Relaxed structures: F-43m GaAs(110) on Fm-3m BaSe(100)

6 cells of GaAs(110) on 6 of BaSe(100), with [1-1-1] along [011]; the film is strained by +1.3% and −4.5% in the plane and +0.8% along its normal. The learned potential PET-MAD placed the film on the substrate, for up to three pairs of terminations. DFT then relaxed up to 6 Å on each side of the interface, with the rest of the substrate held and the rest of the film rigid, and the same atoms of each slab alone.

The interface (72 As, 36 Ba, 72 Ga and 36 Se atoms), relaxed in r2SCAN+rVV10:
216
Lattice="9.3468 0 0 0 14.0203 0 0 0 56" pbc="T T F"
Se 0.002 0.005 6.865
Se 4.675 0.005 6.865
Ba 2.339 2.341 6.887
Ba 7.012 2.341 6.887
Se 0.002 4.679 6.865
Se 4.675 4.679 6.865
Ba 2.339 7.014 6.887
Ba 7.012 7.014 6.887
Se 0.002 9.352 6.865
Se 4.675 9.352 6.865
Ba 2.339 11.687 6.887
Ba 7.012 11.687 6.887
Ba 0.003 0.005 10.117
Ba 4.677 0.005 10.117
Se 2.338 2.343 10.123
Se 7.012 2.343 10.123
Ba 0.003 4.679 10.117
Ba 4.677 4.679 10.117
Se 2.338 7.017 10.123
Se 7.012 7.017 10.123
Ba 0.003 9.352 10.117
Ba 4.677 9.352 10.117
Se 2.338 11.69 10.123
Se 7.012 11.69 10.123
Se 0 0 13.438
Se 4.673 0 13.438
Ba 2.337 2.337 13.438
Ba 7.01 2.337 13.438
Se 0 4.673 13.438
Se 4.673 4.673 13.438
Ba 2.337 7.01 13.438
Ba 7.01 7.01 13.438
Se 0 9.347 13.438
Se 4.673 9.347 13.438
Ba 2.337 11.684 13.438
Ba 7.01 11.684 13.438
Ba 0 0 16.742
Ba 4.673 0 16.742
Se 2.337 2.337 16.742
Se 7.01 2.337 16.742
Ba 0 4.673 16.742
Ba 4.673 4.673 16.742
Se 2.337 7.01 16.742
Se 7.01 7.01 16.742
Ba 0 9.347 16.742
Ba 4.673 9.347 16.742
Se 2.337 11.684 16.742
Se 7.01 11.684 16.742
Se 4.639 0.01 19.999
Ba 7.02 2.32 20.021
Ba 7.007 7.009 19.984
Ba 2.341 11.663 20.039
Ba 7.009 11.694 20.029
Ba 2.318 2.35 20.069
Se 4.708 4.693 20.141
Se 9.306 4.707 20.093
Ba 2.34 7.006 20.058
Se 4.711 9.308 20.095
Se 9.31 9.315 20.105
Se 0.031 14.01 20.058
Ba 4.671 0.001 23.233
Se 6.988 2.283 23.194
Se 2.344 7.005 23.222
Se 6.999 11.729 23.201
Se 2.283 2.355 23.349
Se 2.391 11.644 23.282
Ba 0.016 4.633 23.419
Ba 4.623 4.595 23.424
Ba 0.043 9.398 23.38
Ba 4.652 9.377 23.425
Ba 0.003 13.993 23.365
Se 7.091 6.993 24.205
As 4.341 0.804 26.538
As 7.46 3.144 26.472
As 1.22 5.454 26.535
As 7.448 10.11 26.467
As 1.181 12.503 26.548
Ga 6.741 7.749 26.563
As 4.303 7.846 26.553
Ga 6.639 0.986 27.155
Ga 0.376 3.314 27.221
Ga 3.483 5.701 27.186
Ga 0.339 10.342 27.221
Ga 3.474 12.66 27.163
As 7.521 6.547 28.622
Ga 6.88 11.124 28.636
Ga 3.732 1.859 28.692
Ga 6.93 4.184 28.672
Ga 0.564 6.511 28.679
Ga 3.756 8.82 28.7
Ga 0.614 13.496 28.723
As 1.338 1.811 28.81
As 4.503 4.182 28.757
As 1.348 8.839 28.793
As 4.47 11.163 28.761
As 7.564 13.495 28.78
As 4.445 0.69 30.742
As 1.325 5.372 30.734
Ga 6.858 7.667 30.713
As 7.548 10.023 30.741
Ga 6.841 0.686 30.784
Ga 0.609 3.037 30.801
As 7.559 3.024 30.752
Ga 3.728 5.357 30.778
As 4.456 7.689 30.759
Ga 0.596 10.025 30.791
As 1.339 12.356 30.766
Ga 3.739 12.365 30.776
As 1.342 1.838 32.776
Ga 3.73 1.841 32.776
As 4.457 4.175 32.776
Ga 6.845 4.178 32.776
Ga 0.614 6.514 32.776
As 7.573 6.512 32.776
As 1.342 8.848 32.776
Ga 3.73 8.851 32.776
As 4.457 11.185 32.776
Ga 6.845 11.188 32.776
Ga 0.614 13.525 32.776
As 7.573 13.522 32.776
As 4.457 0.67 34.79
Ga 6.845 0.673 34.79
Ga 0.614 3.009 34.79
As 7.573 3.006 34.79
As 1.342 5.343 34.79
Ga 3.73 5.346 34.79
As 4.457 7.68 34.79
Ga 6.845 7.683 34.79
Ga 0.614 10.019 34.79
As 7.573 10.017 34.79
As 1.342 12.353 34.79
Ga 3.73 12.356 34.79
As 1.342 1.838 36.803
Ga 3.73 1.841 36.803
As 4.457 4.175 36.803
Ga 6.845 4.178 36.803
Ga 0.614 6.514 36.803
As 7.573 6.512 36.803
As 1.342 8.848 36.803
Ga 3.73 8.851 36.803
As 4.457 11.185 36.803
Ga 6.845 11.188 36.803
Ga 0.614 13.525 36.803
As 7.573 13.522 36.803
As 4.457 0.67 38.817
Ga 6.845 0.673 38.817
Ga 0.614 3.009 38.817
As 7.573 3.006 38.817
As 1.342 5.343 38.817
Ga 3.73 5.346 38.817
As 4.457 7.68 38.817
Ga 6.845 7.683 38.817
Ga 0.614 10.019 38.817
As 7.573 10.017 38.817
As 1.342 12.353 38.817
Ga 3.73 12.356 38.817
As 1.342 1.838 40.83
Ga 3.73 1.841 40.83
As 4.457 4.175 40.83
Ga 6.845 4.178 40.83
Ga 0.614 6.514 40.83
As 7.573 6.512 40.83
As 1.342 8.848 40.83
Ga 3.73 8.851 40.83
As 4.457 11.185 40.83
Ga 6.845 11.188 40.83
Ga 0.614 13.525 40.83
As 7.573 13.522 40.83
As 4.457 0.67 42.844
Ga 6.845 0.673 42.844
Ga 0.614 3.009 42.844
As 7.573 3.006 42.844
As 1.342 5.343 42.844
Ga 3.73 5.346 42.844
As 4.457 7.68 42.844
Ga 6.845 7.683 42.844
Ga 0.614 10.019 42.844
As 7.573 10.017 42.844
As 1.342 12.353 42.844
Ga 3.73 12.356 42.844
Ga 3.722 1.856 44.836
Ga 6.838 4.192 44.836
Ga 0.606 6.529 44.836
Ga 3.722 8.866 44.836
Ga 6.838 11.203 44.836
Ga 0.606 13.539 44.836
As 1.325 1.858 44.875
As 4.441 4.195 44.875
As 7.556 6.532 44.875
As 1.325 8.868 44.875
As 4.441 11.205 44.875
As 7.556 13.542 44.875
As 4.45 0.659 46.844
As 7.565 2.995 46.844
As 1.334 5.332 46.844
As 4.45 7.669 46.844
As 7.565 10.006 46.844
As 1.334 12.342 46.844
Ga 6.845 0.653 46.962
Ga 0.614 2.99 46.962
Ga 3.729 5.327 46.962
Ga 6.845 7.663 46.962
Ga 0.614 10 46.962
Ga 3.729 12.337 46.962
Ga 3.473 2.17 48.445
Ga 6.589 4.507 48.445
Ga 0.358 6.844 48.445
Ga 3.473 9.181 48.445
Ga 6.589 11.517 48.445
Ga 0.358 13.854 48.445
As 1.201 1.976 49.14
As 4.316 4.313 49.14
As 7.432 6.65 49.14
As 1.201 8.986 49.14
As 4.316 11.323 49.14
As 7.432 13.66 49.14

The strained slab of F-43m GaAs(110) alone (72 As and 72 Ga atoms), relaxed in r2SCAN+rVV10:
144
Lattice="9.3468 0 0 0 14.0203 0 0 0 35.84" pbc="T T F"
As 4.325 0.814 6.59
As 7.441 3.151 6.59
As 1.209 5.487 6.59
As 4.325 7.824 6.59
As 7.441 10.161 6.59
As 1.21 12.498 6.59
Ga 6.598 1.007 7.285
Ga 0.366 3.343 7.285
Ga 3.482 5.68 7.285
Ga 6.598 8.017 7.285
Ga 0.367 10.353 7.285
Ga 3.483 12.69 7.285
Ga 3.742 1.826 8.768
Ga 6.857 4.162 8.768
Ga 0.626 6.499 8.768
Ga 3.741 8.836 8.768
Ga 6.858 11.173 8.768
Ga 0.626 13.51 8.768
As 1.341 1.833 8.884
As 4.457 4.169 8.884
As 7.572 6.506 8.884
As 1.341 8.843 8.884
As 4.457 11.18 8.884
As 7.572 13.516 8.884
As 4.447 0.694 10.849
As 7.562 3.03 10.849
As 1.331 5.367 10.849
As 4.447 7.704 10.849
As 7.562 10.04 10.849
As 1.331 12.378 10.849
Ga 6.846 0.691 10.897
Ga 0.615 3.027 10.897
Ga 3.73 5.364 10.897
Ga 6.846 7.701 10.897
Ga 0.615 10.038 10.897
Ga 3.73 12.374 10.897
As 1.346 1.842 12.887
Ga 3.734 1.845 12.887
As 4.462 4.179 12.887
Ga 6.85 4.182 12.887
Ga 0.618 6.519 12.887
As 7.577 6.516 12.887
As 1.346 8.852 12.887
Ga 3.734 8.855 12.887
As 4.462 11.189 12.887
Ga 6.85 11.192 12.887
Ga 0.618 13.529 12.887
As 7.577 13.526 12.887
As 4.462 0.674 14.901
Ga 6.85 0.677 14.901
Ga 0.618 3.014 14.901
As 7.577 3.011 14.901
As 1.346 5.347 14.901
Ga 3.734 5.35 14.901
As 4.462 7.684 14.901
Ga 6.85 7.687 14.901
Ga 0.618 10.024 14.901
As 7.577 10.021 14.901
As 1.346 12.358 14.901
Ga 3.734 12.36 14.901
As 1.346 1.842 16.914
Ga 3.734 1.845 16.914
As 4.462 4.179 16.914
Ga 6.85 4.182 16.914
Ga 0.618 6.519 16.914
As 7.577 6.516 16.914
As 1.346 8.852 16.914
Ga 3.734 8.855 16.914
As 4.462 11.189 16.914
Ga 6.85 11.192 16.914
Ga 0.618 13.529 16.914
As 7.577 13.526 16.914
As 4.462 0.674 18.928
Ga 6.85 0.677 18.928
Ga 0.618 3.014 18.928
As 7.577 3.011 18.928
As 1.346 5.347 18.928
Ga 3.734 5.35 18.928
As 4.462 7.684 18.928
Ga 6.85 7.687 18.928
Ga 0.618 10.024 18.928
As 7.577 10.021 18.928
As 1.346 12.358 18.928
Ga 3.734 12.36 18.928
As 1.346 1.842 20.941
Ga 3.734 1.845 20.941
As 4.462 4.179 20.941
Ga 6.85 4.182 20.941
Ga 0.618 6.519 20.941
As 7.577 6.516 20.941
As 1.346 8.852 20.941
Ga 3.734 8.855 20.941
As 4.462 11.189 20.941
Ga 6.85 11.192 20.941
Ga 0.618 13.529 20.941
As 7.577 13.526 20.941
As 4.462 0.674 22.955
Ga 6.85 0.677 22.955
Ga 0.618 3.014 22.955
As 7.577 3.011 22.955
As 1.346 5.347 22.955
Ga 3.734 5.35 22.955
As 4.462 7.684 22.955
Ga 6.85 7.687 22.955
Ga 0.618 10.024 22.955
As 7.577 10.021 22.955
As 1.346 12.358 22.955
Ga 3.734 12.36 22.955
Ga 3.726 1.86 24.947
Ga 6.842 4.197 24.947
Ga 0.611 6.534 24.947
Ga 3.726 8.87 24.947
Ga 6.842 11.207 24.947
Ga 0.611 13.544 24.947
As 1.33 1.863 24.986
As 4.445 4.199 24.986
As 7.561 6.536 24.986
As 1.33 8.873 24.986
As 4.445 11.209 24.986
As 7.561 13.546 24.986
As 4.454 0.663 26.954
As 7.57 3 26.954
As 1.338 5.336 26.954
As 4.454 7.673 26.954
As 7.57 10.01 26.954
As 1.338 12.347 26.954
Ga 6.849 0.658 27.073
Ga 0.618 2.994 27.073
Ga 3.734 5.331 27.073
Ga 6.849 7.668 27.073
Ga 0.618 10.004 27.073
Ga 3.734 12.341 27.073
Ga 3.478 2.175 28.556
Ga 6.593 4.511 28.556
Ga 0.362 6.848 28.556
Ga 3.478 9.185 28.556
Ga 6.593 11.522 28.556
Ga 0.362 13.858 28.556
As 1.205 1.981 29.251
As 4.321 4.317 29.251
As 7.436 6.654 29.251
As 1.205 8.991 29.251
As 4.321 11.327 29.251
As 7.436 13.664 29.251
